Relaxed point defects in BaSr2Sc2O5Cu2Se2 (I4/mmm)

Each is one defect in a periodic cell, named by the atoms that it adds and removes. Nearby atoms may have rearranged, and its site needn't be the most stable one. Unless it was free, the lattice is the bulk crystal's, which may come from another functional.

Sc in place of one O atom (Ba9Cu18O44Sc19Se18Sr18, charge +5), loosely relaxed in r2SCAN:
126
Lattice="12.3779 0 0 0 12.3779 0 6.1889 6.1889 13.3715" pbc="T T T"
O 4.12 4.06 0.041
Ba 6.183 6.179 0.046
O 8.216 8.246 0.02
O 4.122 8.277 0.008
Ba 10.323 10.063 0.016
O 8.237 4.218 0.134
Ba 2.103 6.206 0.092
Ba 10.323 6.314 0.097
O 0.049 8.227 0.053
O 0.113 4.275 0.182
Ba 10.441 2.819 0.624
O 10.951 12.564 0.728
Sc 8.221 12.402 1.809
Sc 4.127 12.404 1.919
Sc 4.151 8.294 2.025
Sc 8.24 8.289 2.047
O 1.98 12.421 1.977
Sc 4.155 4.124 2.063
Sc 12.418 8.296 2.086
O 6.26 12.41 2.093
Sc 8.185 4.238 2.188
Sc 12.383 12.452 2.184
O 4.131 2.049 2.321
O 8.463 2.021 2.324
Sc 12.516 4.281 2.282
O 4.171 6.222 2.279
O 10.323 8.236 2.283
O 2.092 8.341 2.323
O 6.209 8.37 2.31
O 4.132 10.382 2.278
O 8.458 10.439 2.273
O 12.263 10.406 2.336
O 6.197 4.105 2.396
O 8.198 6.254 2.365
O 12.294 2.13 2.477
O 2.126 4.162 2.452
O 10.333 4.312 2.532
O 12.459 6.279 2.451
Sr 6.219 2.028 3.779
Sr 2.102 10.344 3.789
Sr 6.217 10.39 3.756
Sr 2.12 2.1 3.856
Sr 2.158 6.285 3.889
Sr 6.158 6.262 3.861
Sr 10.32 6.304 3.912
Sr 10.307 10.176 3.95
Sr 10.301 2.278 4.111
Se 12.349 12.413 5.115
Se 4.148 12.392 5.195
Se 8.288 12.396 5.184
Se 4.153 4.161 5.325
Se 8.216 4.184 5.322
Se 12.437 4.201 5.344
Se 4.147 8.305 5.315
Se 8.242 8.303 5.3
Se 12.417 8.33 5.295
Cu 6.188 3.906 6.645
Cu 12.435 10.479 6.638
Cu 14.487 4.001 6.715
Cu 10.34 4.155 6.696
Cu 4.066 6.229 6.73
Cu 8.235 6.266 6.712
Cu 12.367 6.301 6.718
Cu 10.365 8.149 6.72
Cu 14.457 8.207 6.723
Cu 6.197 8.265 6.679
Cu 4.154 10.432 6.687
Cu 8.158 10.427 6.663
Cu 6.204 12.295 6.695
Cu 10.33 12.282 6.695
Cu 14.516 12.282 6.699
Cu 4.156 14.403 6.668
Cu 8.129 14.364 6.708
Cu 12.384 14.36 6.688
Se 10.283 14.366 8.04
Se 10.329 10.284 8.075
Se 14.43 10.281 8.138
Se 14.414 14.305 8.094
Se 10.286 6.147 8.152
Se 6.182 6.169 8.157
Se 14.41 6.156 8.169
Se 6.189 10.269 8.189
Se 6.174 14.332 8.182
Sr 16.463 8.346 9.421
Sr 8.375 8.296 9.453
Sr 12.325 8.282 9.499
Sr 8.315 16.349 9.507
Sr 12.265 16.33 9.459
Sr 16.444 16.255 9.451
Sr 8.255 12.29 9.622
Sr 12.371 12.28 9.62
Sr 16.505 12.318 9.647
O 16.475 5.835 10.858
Sc 6.262 6.052 10.855
O 12.308 6.177 10.939
O 14.316 16.361 10.92
Sc 14.222 5.949 11.025
O 10.328 8.228 11.029
O 8.203 6.272 11.073
O 8.191 10.131 11.127
O 10.294 12.293 11.122
O 14.435 12.3 11.126
O 12.344 14.341 11.081
O 8.257 14.368 11.065
O 16.506 14.392 11.146
O 10.275 16.46 11.066
O 12.43 10.176 11.156
O 16.536 10.311 11.161
O 6.215 12.312 11.171
O 6.277 16.474 11.189
Sc 10.279 6.169 11.286
O 14.775 8.094 11.298
Sc 10.32 10.261 11.403
Sc 14.396 14.347 11.362
Sc 6.224 14.379 11.398
Sc 10.306 14.37 11.366
Sc 6.178 10.336 11.515
Sc 14.488 10.291 11.48
O 5.72 7.93 11.625
Sc 16.301 7.013 12.318
O 14.505 6.088 13.134
O 10.344 6.207 13.295
Ba 12.384 8.248 13.3
Ba 8.315 16.439 13.332
Ba 12.331 16.454 13.298
Ba 8.281 8.288 13.358

Sc in place of one O atom (Ba9Cu18O44Sc19Se18Sr18, charge -1), relaxed in r2SCAN:
126
Lattice="12.3779 0 0 0 12.3779 0 6.1889 6.1889 13.3715" pbc="T T T"
O 4.097 8.248 0.022
O 0.053 8.252 0
O 8.298 8.252 0.044
O 10.26 3.91 1.806
O 10.261 12.596 1.814
Sc 8.181 4.117 1.931
Sc 12.386 4.194 1.868
Sc 12.385 12.31 1.873
Sc 8.183 12.385 1.935
Sc 4.061 4.113 1.952
Sc 4.07 8.252 2.022
Sc 8.242 8.255 2.028
Sc 12.353 8.252 1.992
Sc 4.061 12.388 1.954
O 6.125 4.109 2.221
O 12.281 6.195 2.217
O 12.28 10.309 2.227
O 6.126 12.397 2.22
O 4.038 2.063 2.259
O 2.009 4.085 2.254
O 4.055 6.174 2.283
O 8.262 6.152 2.284
O 2.015 8.251 2.338
O 6.161 8.255 2.258
O 10.29 8.253 2.347
O 4.055 10.33 2.286
O 8.266 10.354 2.296
O 2.008 12.418 2.254
O 8.288 2.064 2.406
Sc 10.389 2.066 2.795
Sr 6.057 2.063 3.64
Sr 6.112 6.175 3.737
Sr 6.115 10.339 3.743
Sr 1.964 6.138 3.782
Sr 10.25 6.224 3.831
Sr 10.256 10.283 3.844
Sr 1.963 10.369 3.783
Sr 1.941 2.067 3.86
Se 11.778 3.755 4.437
Se 11.777 12.757 4.449
Se 4.132 8.271 5.202
Se 8.183 8.258 5.181
Se 3.894 4.122 5.315
Se 7.934 4.182 5.267
Se 12.378 8.248 5.285
Se 7.931 12.34 5.271
Se 3.894 12.404 5.305
Sr 9.896 14.447 5.866
Cu 7.077 14.467 6.336
Cu 5.891 4.296 6.642
Cu 11.836 4.354 6.74
Cu 4.163 6.267 6.69
Cu 8.293 6.285 6.672
Cu 12.963 6.411 6.71
Cu 6.184 8.227 6.678
Cu 10.284 8.232 6.736
Cu 12.965 10.089 6.708
Cu 8.256 10.247 6.678
Cu 4.152 10.328 6.696
Cu 5.897 12.262 6.665
Cu 4.346 14.454 6.714
Cu 14.689 8.256 6.811
Cu 11.824 12.138 6.755
Cu 14.208 4.132 6.88
Cu 14.202 12.356 6.876
Cu 12.716 14.442 7.175
Se 10.373 10.381 7.948
Se 10.387 6.097 7.957
Se 6.22 10.291 8.139
Se 6.234 6.2 8.15
Se 14.693 6.27 8.359
Se 14.691 10.218 8.369
Se 6.159 14.42 8.404
Se 14.777 14.427 8.379
Se 10.573 14.424 8.52
Sr 8.348 8.246 9.507
Sr 12.406 8.247 9.521
Sr 8.353 12.379 9.519
Sr 8.352 16.486 9.517
Sr 16.622 8.246 9.593
Sr 16.569 12.346 9.658
Sr 12.495 12.355 9.656
Sr 12.492 16.51 9.651
Sr 16.57 16.518 9.651
O 8.325 6.174 10.949
O 8.324 10.315 10.944
O 12.403 6.214 11.029
O 10.363 8.246 11.022
O 12.401 10.277 11.029
O 6.283 8.244 11.054
O 14.477 8.245 11.134
O 6.279 12.379 11.067
O 8.314 14.435 11.101
O 6.28 16.49 11.058
O 16.568 6.184 11.169
O 16.568 10.306 11.172
O 10.368 12.359 11.156
O 14.508 12.363 11.177
O 16.575 14.435 11.232
O 10.368 16.508 11.153
O 14.509 16.506 11.17
Sc 6.287 6.16 11.275
Sc 10.346 6.181 11.306
Sc 14.459 6.199 11.332
Sc 6.287 10.332 11.274
Sc 10.345 10.309 11.308
Sc 14.459 10.292 11.332
Sc 10.374 14.434 11.349
O 12.451 14.435 11.25
Sc 6.249 14.435 11.36
Sc 14.509 14.436 11.388
Ba 16.586 8.248 13.047
Ba 12.348 8.245 13.245
O 6.352 6.14 13.258
O 10.284 6.201 13.324
O 14.278 6.197 13.33
Ba 8.259 8.245 13.305
O 6.357 10.346 13.255
O 10.282 10.293 13.324
O 14.274 10.293 13.328
Ba 8.295 12.403 13.282
Ba 12.374 12.398 13.337
Ba 16.501 12.359 13.325
Ba 8.295 16.471 13.283
Ba 12.374 16.476 13.338
Ba 16.502 16.516 13.329

Sc in place of one O atom (Ba9Cu18O44Sc19Se18Sr18, charge -3), loosely relaxed in r2SCAN:
126
Lattice="12.3779 0 0 0 12.3779 0 6.1889 6.1889 13.3715" pbc="T T T"
Ba 6.164 2.053 0.015
O 8.043 4.374 0.019
Ba 2.007 6.137 -0.001
Ba 10.357 6.185 0.01
Ba 6.164 6.274 0.004
O 8.295 8.22 0.025
O 4.073 8.261 0.011
Ba 6.218 10.316 0.014
O 4.199 12.292 0.025
Ba 2.593 2.11 0.089
O 8.212 12.341 0.051
Ba 9.632 2.369 0.232
Sc 12.337 3.997 1.956
Sc 4.148 4.176 2.037
Sc 4.089 8.226 2.025
Sc 8.265 8.223 2.043
Sc 12.374 8.206 2.001
Sc 12.365 12.344 2.038
Sc 8.16 4.21 2.108
Sc 4.147 12.287 2.064
Sc 8.227 12.308 2.091
O 4.206 2.028 2.247
O 2.105 4.076 2.166
O 10.222 4.149 2.21
O 12.37 6.137 2.163
O 2.042 8.197 2.34
O 6.172 8.23 2.269
O 10.319 8.191 2.334
O 8.242 10.259 2.343
O 12.37 10.254 2.276
O 2.078 12.31 2.33
O 8.124 2.022 2.361
O 6.15 4.15 2.395
O 4.103 6.191 2.352
O 8.219 6.216 2.427
O 4.107 10.26 2.353
O 6.178 12.271 2.362
O 10.288 12.28 2.39
Sr 2.153 2.006 3.745
Sr 10.196 1.996 3.79
Sr 6.154 2.056 3.846
Sr 1.984 6.074 3.806
Sr 10.36 6.097 3.83
Sr 6.179 10.235 3.832
Sr 10.323 10.237 3.813
Sr 2.033 10.251 3.802
Sr 6.153 6.197 3.87
Se 12.361 3.74 4.645
Se 12.378 12.288 5.182
Se 4.078 4.115 5.304
Se 8.245 4.114 5.295
Se 4.099 8.219 5.284
Se 8.243 8.22 5.305
Se 12.374 8.169 5.268
Se 4.128 12.331 5.252
Se 8.229 12.32 5.264
Cu 12.405 14.305 6.548
Cu 6.183 4.249 6.673
Cu 4.159 6.139 6.734
Cu 8.236 6.138 6.733
Cu 10.38 8.235 6.735
Cu 14.357 8.245 6.749
Cu 12.386 10.246 6.686
Cu 4.155 10.257 6.71
Cu 8.231 10.264 6.71
Cu 6.177 12.416 6.712
Cu 10.346 12.444 6.658
Cu 14.411 12.44 6.655
Cu 4.184 14.401 6.663
Cu 8.221 14.388 6.661
Cu 6.138 8.263 6.752
Cu 11.231 4.12 6.913
Cu 13.652 4.097 6.911
Cu 12.452 6.183 6.867
Se 10.329 10.368 8.106
Se 14.458 10.369 8.111
Se 6.198 14.489 8.124
Se 10.304 14.491 8.057
Se 14.492 14.474 8.083
Se 6.204 6.242 8.204
Se 10.229 6.319 8.248
Se 6.191 10.348 8.169
Se 14.592 6.356 8.291
Sr 12.392 12.472 9.533
Sr 8.298 16.519 9.531
Sr 8.298 8.296 9.629
Sr 12.404 8.28 9.605
Sr 8.282 12.437 9.552
Sr 16.503 12.434 9.567
Sr 16.499 16.52 9.551
Sr 16.504 8.309 9.718
Sr 12.421 16.555 9.654
O 16.516 6.142 11.044
O 6.25 8.301 11.043
O 8.311 10.4 11.046
O 12.383 10.402 10.962
O 6.214 12.432 11.043
O 10.346 12.441 11.027
O 14.435 12.451 11.012
O 8.275 14.47 11.044
O 6.229 16.481 11.048
O 8.304 6.18 11.099
O 12.408 6.216 11.111
O 10.377 8.299 11.149
O 16.473 10.42 11.108
O 12.391 14.477 11.139
O 16.517 14.466 11.072
O 10.333 16.518 11.074
O 14.464 16.522 11.136
O 14.409 8.317 11.186
Sc 6.209 10.375 11.236
Sc 6.228 6.165 11.254
Sc 10.347 6.189 11.333
Sc 10.363 10.399 11.318
Sc 6.207 14.465 11.332
Sc 14.483 6.224 11.368
Sc 14.397 10.425 11.35
Sc 10.312 14.472 11.371
Sc 14.467 14.471 11.383
Sc 18.386 8.155 13.204
O 6.212 10.307 13.254
Ba 8.216 16.534 13.343
O 10.431 10.442 13.357
O 6.197 14.448 13.356
Ba 16.534 16.562 13.359
O 18.559 18.421 13.358

Sc in place of one O atom (Ba9Cu18O44Sc19Se18Sr18, charge +2, atomic moments summing to 0.7 μB), relaxed in r2SCAN:
126
Lattice="12.3779 0 0 0 12.3779 0 6.1889 6.1889 13.3715" pbc="T T T"
Sc 8.215 4.185 1.908
Sc 12.427 4.193 1.922
Sc 8.214 12.325 1.908
Sc 12.426 12.316 1.921
Sc 4.139 4.133 1.976
Sc 4.134 8.254 1.987
Sc 8.253 8.254 1.969
Sc 12.394 8.255 1.979
Sc 4.139 12.379 1.976
O 8.293 2.067 2.164
O 10.326 4.067 2.236
O 10.325 12.44 2.234
O 4.158 2.067 2.261
O 2.053 4.076 2.267
O 6.209 4.126 2.268
O 4.126 6.185 2.277
O 8.277 6.188 2.263
O 12.373 6.186 2.281
O 2.067 8.255 2.281
O 6.2 8.255 2.274
O 10.323 8.255 2.253
O 4.126 10.327 2.278
O 8.277 10.323 2.266
O 12.371 10.324 2.285
O 2.052 12.434 2.264
O 6.209 12.387 2.268
Sc 10.257 2.064 2.693
Sr 2.139 2.067 3.743
Sr 6.202 2.068 3.691
Sr 10.318 6.208 3.692
Sr 10.318 10.302 3.7
Sr 2.085 6.202 3.759
Sr 6.19 6.209 3.752
Sr 2.083 10.31 3.758
Sr 6.19 10.304 3.752
Se 4.154 4.118 5.197
Se 8.274 8.263 5.21
Se 12.375 8.259 5.197
Se 4.153 12.383 5.192
Se 8.25 4.16 5.327
Se 12.447 4.17 5.336
Se 4.125 8.258 5.257
Se 12.441 12.348 5.328
Se 8.25 12.364 5.326
Sr 10.378 14.455 5.692
Cu 10.359 4.891 6.483
Cu 10.362 11.643 6.496
Cu 7.548 14.438 6.497
Cu 13.161 14.429 6.498
Cu 10.339 8.184 6.64
Cu 4.206 14.42 6.641
Cu 6.104 4.207 6.666
Cu 14.606 4.159 6.704
Cu 4.152 6.185 6.668
Cu 8.214 6.299 6.686
Cu 12.468 6.323 6.712
Cu 6.199 8.246 6.655
Cu 14.412 8.226 6.674
Cu 8.217 10.241 6.687
Cu 12.465 10.189 6.715
Cu 4.153 10.344 6.671
Cu 6.099 12.291 6.69
Cu 14.597 12.291 6.696
Se 6.2 6.199 8.132
Se 14.474 6.183 8.137
Se 6.2 10.297 8.135
Se 14.474 10.296 8.137
Se 10.327 10.162 8.245
Se 10.327 6.309 8.28
Se 6.087 14.442 8.265
Se 14.618 14.432 8.257
Se 10.322 14.432 8.459
Sr 16.517 8.25 9.493
Sr 8.247 8.25 9.59
Sr 12.404 8.249 9.591
Sr 8.279 12.383 9.561
Sr 12.378 12.384 9.554
Sr 16.528 12.359 9.593
Sr 8.278 16.492 9.56
Sr 12.38 16.487 9.554
Sr 16.527 16.521 9.592
O 14.455 8.252 11.043
O 16.518 10.308 11.05
O 14.454 12.382 11.049
O 14.454 16.498 11.049
O 8.268 6.188 11.063
O 12.387 6.184 11.057
O 16.518 6.196 11.052
O 6.194 8.251 11.052
O 10.333 8.252 11.115
O 8.268 10.314 11.059
O 12.387 10.317 11.055
O 6.204 12.379 11.069
O 10.327 12.364 11.135
O 8.253 14.44 11.137
O 12.402 14.44 11.126
O 16.519 14.441 11.123
O 6.205 16.501 11.066
O 10.327 16.514 11.136
Sc 6.223 6.17 11.301
Sc 10.327 6.188 11.343
Sc 14.433 6.166 11.288
Sc 6.223 10.332 11.302
Sc 10.328 10.314 11.341
Sc 14.433 10.337 11.289
Sc 6.207 14.441 11.344
Sc 10.326 14.439 11.308
Sc 14.451 14.441 11.332
Ba 16.515 8.251 12.965
O 6.214 6.173 13.317
O 14.433 6.157 13.304
Ba 8.291 8.252 13.286
Ba 12.374 8.253 13.284
O 6.216 10.331 13.318
O 14.433 10.351 13.304
Ba 8.298 12.411 13.285
Ba 12.355 12.412 13.283
Ba 16.512 12.403 13.272
O 14.454 14.443 13.349
Ba 8.298 16.473 13.286
Ba 12.354 16.473 13.285
Ba 16.511 16.482 13.276
O 10.33 6.196 13.358
O 10.329 10.313 13.357
O 6.197 14.444 13.359
O 10.325 14.442 13.362

Sc in place of one O atom (Ba9Cu18O44Sc19Se18Sr18, charge +4, atomic moments summing to 0.4 μB), loosely relaxed in r2SCAN:
126
Lattice="12.3779 0 0 0 12.3779 0 6.1889 6.1889 13.3715" pbc="T T T"
Ba 6.132 2.066 0.048
O 8.314 4.03 0.036
O 12.302 4.03 0.04
O 4.12 4.127 0.034
O 4.119 8.237 0.041
O 8.229 8.238 0.043
O 12.388 8.24 0.046
Ba 2.092 10.253 0.036
Ba 6.147 10.253 0.033
O 4.117 12.337 0.044
Ba 2.104 2.066 0.05
Ba 2.077 6.195 0.071
Ba 6.162 6.194 0.069
Ba 10.308 6.185 0.089
Ba 10.308 10.214 0.051
O 8.337 12.414 0.086
O 12.281 12.413 0.09
Ba 10.31 1.984 0.777
Sc 4.12 4.112 2.054
Sc 8.226 4.13 2.084
Sc 12.392 4.131 2.088
Sc 4.118 8.238 2.06
Sc 8.247 8.232 2.061
Sc 12.369 8.233 2.064
Sc 8.103 12.33 2.109
Sc 12.513 12.33 2.113
Sc 4.119 12.351 2.055
O 4.12 2.04 2.276
O 2.047 4.085 2.304
O 6.193 4.085 2.304
O 4.119 6.178 2.338
O 8.239 6.163 2.296
O 12.378 6.164 2.296
O 10.308 8.206 2.298
O 2.053 8.254 2.348
O 6.184 8.255 2.343
O 8.333 10.329 2.332
O 12.283 10.329 2.336
O 2.071 12.348 2.325
O 6.167 12.347 2.32
O 8.33 2.003 2.437
O 12.289 2.004 2.44
O 10.308 4.082 2.399
O 4.118 10.292 2.36
Sr 2.056 2.073 3.846
Sr 6.184 2.071 3.843
Sr 2.061 6.179 3.849
Sr 6.177 6.177 3.845
Sr 10.308 6.155 3.831
Sr 10.306 10.219 3.904
Sr 2.078 10.262 3.881
Sr 6.159 10.263 3.875
Sr 10.308 2.169 4.181
Se 4.126 4.045 5.187
Se 8.313 8.222 5.2
Se 12.287 8.229 5.206
Se 12.344 12.348 5.214
Se 8.262 12.351 5.216
Se 4.116 12.464 5.189
Se 8.214 4.131 5.324
Se 12.404 4.135 5.322
Se 4.116 8.236 5.474
Cu 6.129 4.054 6.716
Cu 14.503 4.06 6.7
Cu 10.313 4.251 6.73
Cu 4.138 5.905 6.654
Cu 8.312 6.205 6.709
Cu 12.278 6.211 6.712
Cu 6.475 8.218 6.68
Cu 10.294 8.219 6.732
Cu 14.12 8.219 6.687
Cu 8.287 10.328 6.659
Cu 12.284 10.334 6.69
Cu 4.132 10.631 6.663
Cu 10.307 12.296 6.738
Cu 6.188 12.443 6.663
Cu 14.421 12.442 6.662
Cu 8.145 14.362 6.733
Cu 12.467 14.361 6.725
Cu 4.147 14.45 6.73
Se 6.216 6.134 8.107
Se 14.394 6.133 8.095
Se 6.232 10.35 8.06
Se 14.382 10.353 8.05
Se 10.309 14.438 8.053
Se 10.297 6.205 8.218
Se 10.294 10.279 8.162
Se 6.167 14.423 8.185
Se 14.458 14.425 8.167
Sr 4.11 8.26 8.58
Sr 8.254 8.233 9.601
Sr 12.356 8.233 9.596
Sr 8.265 12.383 9.594
Sr 12.351 12.383 9.59
Sr 16.497 12.385 9.588
Sr 8.259 16.472 9.598
Sr 12.358 16.473 9.593
Sr 16.497 16.484 9.607
O 16.498 10.206 10.945
O 6.083 8.237 11.016
O 14.535 8.237 11.006
O 16.498 6.283 11.058
O 10.306 8.239 11.137
O 8.234 10.274 11.127
O 12.383 10.271 11.122
O 6.156 12.352 11.134
O 10.308 12.36 11.097
O 14.456 12.351 11.125
O 8.24 14.429 11.115
O 12.376 14.429 11.112
O 16.496 14.429 11.125
O 6.155 16.501 11.144
O 10.308 16.49 11.117
O 14.457 16.501 11.139
O 8.227 6.201 11.161
O 12.388 6.205 11.16
Sc 6.234 6.112 11.434
Sc 14.382 6.114 11.428
Sc 10.308 6.172 11.405
Sc 16.497 8.269 11.393
Sc 10.309 10.308 11.393
Sc 6.246 10.363 11.398
Sc 14.371 10.362 11.393
Sc 6.181 14.419 11.406
Sc 10.309 14.418 11.385
Sc 14.434 14.419 11.402

Sc in place of one O atom (Ba9Cu18O44Sc19Se18Sr18, charge -2, atomic moments summing to 2.3 μB), loosely relaxed in r2SCAN:
126
Lattice="12.3779 0 0 0 12.3779 0 6.1889 6.1889 13.3715" pbc="T T T"
Ba 6.19 2.062 0.022
O 4.257 4.27 0.008
O 8.111 4.275 0.014
Ba 2.02 6.148 0.008
Ba 10.353 6.149 0.01
Ba 6.185 6.253 0.011
O 4.076 8.23 0.021
O 8.299 8.226 0.025
Ba 6.19 10.28 0.018
O 4.234 12.287 0.033
O 8.138 12.286 0.039
Ba 2.708 2.105 0.088
Ba 9.648 2.108 0.109
Sc 12.368 4.062 1.987
Sc 4.097 8.227 2.038
Sc 8.273 8.226 2.042
Sc 12.373 8.229 1.998
Sc 12.373 12.363 2.012
Sc 4.166 4.198 2.074
Sc 8.195 4.2 2.08
Sc 4.163 12.292 2.082
Sc 8.202 12.292 2.086
O 2.115 4.112 2.18
O 10.247 4.115 2.175
O 12.373 6.161 2.182
O 4.224 2.045 2.292
O 8.139 2.045 2.303
O 2.045 8.213 2.334
O 6.183 8.227 2.269
O 10.323 8.212 2.339
O 12.37 10.277 2.281
O 2.093 12.327 2.304
O 10.274 12.329 2.305
O 6.18 4.175 2.376
O 4.116 6.202 2.388
O 8.247 6.203 2.397
O 4.123 10.265 2.351
O 8.243 10.265 2.355
O 6.182 12.288 2.407
Sr 2.152 2.018 3.756
Sr 10.21 2.018 3.767
Sr 1.998 6.112 3.838
Sr 10.362 6.117 3.842
Sr 2.035 10.272 3.802
Sr 10.328 10.271 3.806
Sr 6.178 2.076 3.851
Sr 6.18 6.205 3.878
Sr 6.181 10.234 3.854
Se 12.365 3.782 4.654
Se 12.372 12.331 5.165
Se 4.089 4.115 5.295
Se 8.257 4.119 5.286
Se 4.097 8.224 5.291
Se 8.247 8.237 5.306
Se 12.369 8.216 5.283
Se 4.122 12.329 5.263
Se 8.248 12.336 5.26
Cu 14.389 12.435 6.646
Cu 12.399 14.349 6.551
Cu 6.184 4.226 6.66
Cu 4.151 6.138 6.729
Cu 8.225 6.157 6.72
Cu 6.139 8.252 6.747
Cu 4.149 10.263 6.713
Cu 8.254 10.282 6.728
Cu 12.383 10.337 6.688
Cu 10.353 12.45 6.664
Cu 6.192 12.463 6.69
Cu 4.164 14.409 6.673
Cu 8.233 14.412 6.67
Cu 12.448 6.244 6.837
Cu 14.36 8.237 6.752
Cu 10.381 8.251 6.758
Cu 13.644 4.148 6.931
Cu 11.225 4.172 6.931
Se 6.194 10.358 8.148
Se 10.326 10.37 8.122
Se 14.448 10.361 8.115
Se 6.193 14.483 8.125
Se 10.303 14.497 8.061
Se 14.477 14.47 8.081
Se 6.188 6.226 8.198
Se 10.199 6.31 8.25
Se 14.585 6.329 8.291
Sr 12.383 12.462 9.537
Sr 8.282 16.509 9.534
Sr 16.48 16.507 9.545
Sr 8.277 8.285 9.645
Sr 12.379 8.274 9.593
Sr 8.269 12.426 9.556
Sr 16.494 12.421 9.558
Sr 12.389 16.519 9.646
Sr 16.49 8.291 9.664
O 6.196 8.271 11.034
O 12.38 10.394 10.984
O 6.193 12.414 11.049
O 10.329 12.426 11.029
O 14.431 12.424 11.036
O 6.19 16.475 11.013
O 8.282 6.178 11.126
O 12.38 6.193 11.069
O 16.482 6.182 11.145
O 8.296 10.376 11.071
O 16.466 10.377 11.08
O 8.258 14.458 11.06
O 16.504 14.453 11.067
O 10.311 16.502 11.093
O 14.453 16.502 11.104
O 10.378 8.292 11.162
O 14.377 8.295 11.173
O 12.381 14.454 11.152
Sc 6.194 6.147 11.252
Sc 10.335 6.171 11.333
Sc 14.427 6.176 11.338
Sc 6.194 10.361 11.253
Sc 10.359 10.397 11.33
Sc 14.399 10.397 11.339
Sc 6.192 14.453 11.334
Sc 10.3 14.454 11.378
Sc 14.461 14.451 11.382
Sc 6.189 8.178 13.215
O 6.19 10.316 13.282
Ba 8.226 16.54 13.349
O 6.192 18.429 13.329
O 6.189 14.46 13.355
Ba 16.526 16.537 13.352

Sc in place of one Se atom (Ba9Cu18O45Sc19Se17Sr18, charge +3), loosely relaxed in r2SCAN:
126
Lattice="12.3779 0 0 0 12.3779 0 6.1889 6.1889 13.3715" pbc="T T T"
O 12.226 0.144 0.015
O 0.028 3.99 0.062
O 8.417 12.361 0.066
Sc 8.223 4.161 1.926
Sc 12.463 12.286 1.921
Sc 4.154 4.119 1.976
Sc 4.15 8.235 1.978
Sc 8.248 8.215 1.952
Sc 12.409 8.241 1.992
Sc 4.171 12.358 1.992
Sc 12.411 4.178 2.064
Sc 8.291 12.353 2.085
O 10.336 8.18 2.24
O 2.076 12.361 2.224
O 4.2 2.043 2.261
O 8.293 2.059 2.257
O 2.059 4.02 2.303
O 6.205 4.118 2.264
O 10.344 4.094 2.257
O 4.12 6.168 2.254
O 8.27 6.173 2.278
O 12.425 6.15 2.281
O 2.08 8.236 2.278
O 6.21 8.24 2.251
O 4.167 10.304 2.274
O 8.329 10.297 2.275
O 12.386 10.325 2.347
O 6.274 12.35 2.29
O 10.528 12.33 3.056
O 12.415 1.664 3.2
Sr 6.197 2.069 3.776
Sr 2.111 6.187 3.8
Sr 6.19 6.186 3.776
Sr 10.304 6.194 3.782
Sr 10.217 10.034 3.841
Sr 2.165 10.233 3.78
Sr 6.206 10.279 3.784
Sr 2.307 2.119 3.88
Sr 10.014 2.392 3.899
Sc 11.861 12.725 4.573
Se 4.15 8.224 5.222
Se 12.349 4.098 5.319
Se 4.147 4.151 5.275
Se 8.17 4.197 5.335
Se 8.215 8.217 5.289
Se 12.402 8.305 5.294
Se 4.088 12.343 5.294
Se 8.3 12.393 5.328
Cu 12.296 10.665 6.495
Cu 14.017 12.418 6.496
Cu 14.441 4.245 6.708
Cu 10.278 4.261 6.734
Cu 4.149 6.213 6.713
Cu 12.378 6.19 6.677
Cu 10.337 8.129 6.682
Cu 6.139 8.229 6.723
Cu 14.492 8.234 6.701
Cu 4.143 10.243 6.694
Cu 8.135 10.281 6.724
Cu 6.192 12.372 6.68
Cu 10.393 12.418 6.747
Cu 12.288 14.294 6.694
Cu 4.245 14.417 6.677
Cu 8.11 14.458 6.724
Cu 6.127 4.1 6.758
Cu 8.259 6.226 6.768
Se 10.316 10.309 8.027
Se 14.399 10.36 8.006
Se 14.427 14.434 7.979
Se 14.443 6.219 8.144
Se 6.16 10.318 8.149
Se 10.268 14.485 8.095
Se 6.19 6.188 8.166
Se 10.325 6.207 8.199
Se 6.172 14.431 8.198
Sr 16.501 8.259 9.549
Sr 12.373 12.386 9.548
Sr 8.241 8.25 9.576
Sr 12.396 8.255 9.566
Sr 8.237 12.368 9.589
Sr 16.505 12.371 9.555
Sr 8.23 16.532 9.598
Sr 12.396 16.52 9.579
Sr 16.507 16.516 9.563
O 16.503 6.197 11.043
O 12.378 10.324 11.027
O 14.442 12.384 11.013
O 12.381 14.447 11.04
O 12.408 6.192 11.132
O 6.182 8.261 11.052
O 10.319 8.255 11.074
O 14.453 8.257 11.096
O 8.257 10.306 11.078
O 16.507 10.316 11.092
O 6.192 12.365 11.143
O 10.314 12.379 11.056
O 16.507 14.445 11.078
O 8.256 14.45 11.066
O 6.181 16.518 11.135
O 10.315 16.509 11.065
O 14.458 16.504 11.081
O 8.248 6.2 11.153
Sc 6.17 6.214 11.345
Sc 10.339 6.189 11.343
Sc 10.329 10.318 11.324
Sc 14.427 10.337 11.297
Sc 6.201 14.439 11.343
Sc 10.324 14.443 11.314
Sc 14.436 14.43 11.31
Sc 14.469 6.187 11.381
Sc 6.2 10.301 11.376
Ba 16.43 8.333 13.21
Ba 8.347 8.249 13.27
Ba 12.402 8.234 13.343
O 10.327 10.306 13.344
O 14.421 10.355 13.315
Ba 8.279 12.383 13.322
Ba 12.36 12.388 13.303
Ba 16.522 12.384 13.319
O 10.316 14.448 13.338
O 14.446 14.415 13.326
Ba 16.498 16.423 13.265
Ba 8.316 16.476 13.289
Ba 12.401 16.5 13.346
O 6.217 14.446 13.37
O 10.37 18.555 13.366
